Relaxed point defects in Ni13Pt2 (P-1)

Each is one defect in a periodic cell, named by the atoms that it adds and removes. Nearby atoms may have rearranged, and its site needn't be the most stable one. Unless it was free, the lattice is the bulk crystal's, which may come from another functional.

One interstitial Ne atom (NeNi65Pt10, net moment 52.7 μB), relaxed in r2SCAN with the lattice free:
76
Lattice="-7.1487 1.886 6.2046 -5.7712 4.7874 -6.1904 -1.5796 -8.473 -6.2063" pbc="T T T"
Ni -6.626 -2.229 -10.558
Ni -5.17 -5.075 -8.907
Pt -5.876 -0.847 -8.557
Ni -6.605 -3.209 -8.138
Ni -7.328 1.064 -7.716
Ni -8.034 -1.343 -7.326
Ni -8.76 -3.686 -7.017
Ni -4.42 -3.719 -7.003
Ni -5.169 -6.05 -6.611
Ni -9.448 0.57 -6.554
Ni -5.112 0.58 -6.588
Ni -5.855 -1.808 -6.251
Ni -10.181 -1.792 -6.218
Ni -6.596 -4.196 -5.894
Ni -6.55 2.441 -5.858
Ni -11.661 0.165 -5.593
Ni -3.011 -6.565 -5.469
Ni -7.316 0.098 -5.437
Ni -12.338 -2.274 -5.142
Ni -8.012 -2.251 -5.101
Ni -3.678 -2.272 -5.102
Ni -7.942 4.379 -5.098
Ni -8.714 -4.717 -4.77
Ni -4.386 -4.688 -4.735
Ni -8.7 1.983 -4.721
Ni -4.345 1.955 -4.725
Ni -5.145 -6.993 -4.366
Ni -5.098 -0.399 -4.35
Pt -10.137 -2.864 -3.934
Pt -5.829 -2.767 -3.926
Pt -5.79 3.911 -3.882
Pt -10.13 3.991 -3.879
Ni -6.579 -5.195 -3.584
Ni -2.27 -5.199 -3.58
Ni -6.549 1.464 -3.574
Ni -10.876 1.667 -3.559
Ne -11.032 -0.596 -3.478
Ni -7.285 -0.876 -3.146
Ni -7.982 -3.229 -2.718
Ni -3.664 -3.219 -2.699
Ni -7.943 3.437 -2.701
Ni -12.277 3.496 -2.681
Pt -8.726 -5.669 -2.396
Pt -4.386 -5.676 -2.38
Pt -8.716 0.998 -2.381
Pt -4.328 0.952 -2.386
Ni -9.361 -1.41 -1.861
Ni -5.08 -1.378 -1.94
Ni -9.353 5.277 -1.915
Ni -5.839 -3.728 -1.575
Ni -10.181 -3.716 -1.542
Ni -10.146 2.947 -1.54
Ni -5.781 2.907 -1.548
Ni -6.582 -6.131 -1.189
Ni -6.524 0.501 -1.175
Ni -2.187 0.479 -1.17
Ni -10.846 0.555 -1.107
Ni -7.235 -1.858 -0.8
Ni -2.931 -1.856 -0.818
Ni -11.533 4.818 -0.812
Ni -8.013 -4.186 -0.419
Ni -7.924 2.422 -0.413
Ni -8.743 -6.56 -0.042
Ni -4.34 0.042 -0.047
Ni -8.677 0.055 -0.024
Ni -5.085 -2.329 0.317
Ni -9.363 4.279 0.304
Ni -9.424 -2.325 0.35
Ni -5.75 1.916 0.732
Ni -10.097 1.954 0.752
Ni -6.508 -0.409 1.077
Ni -7.24 -2.794 1.472
Ni -7.91 1.454 1.855
Pt -8.687 -0.849 2.319
Ni -9.353 3.263 2.627
Ni -7.939 0.493 4.288
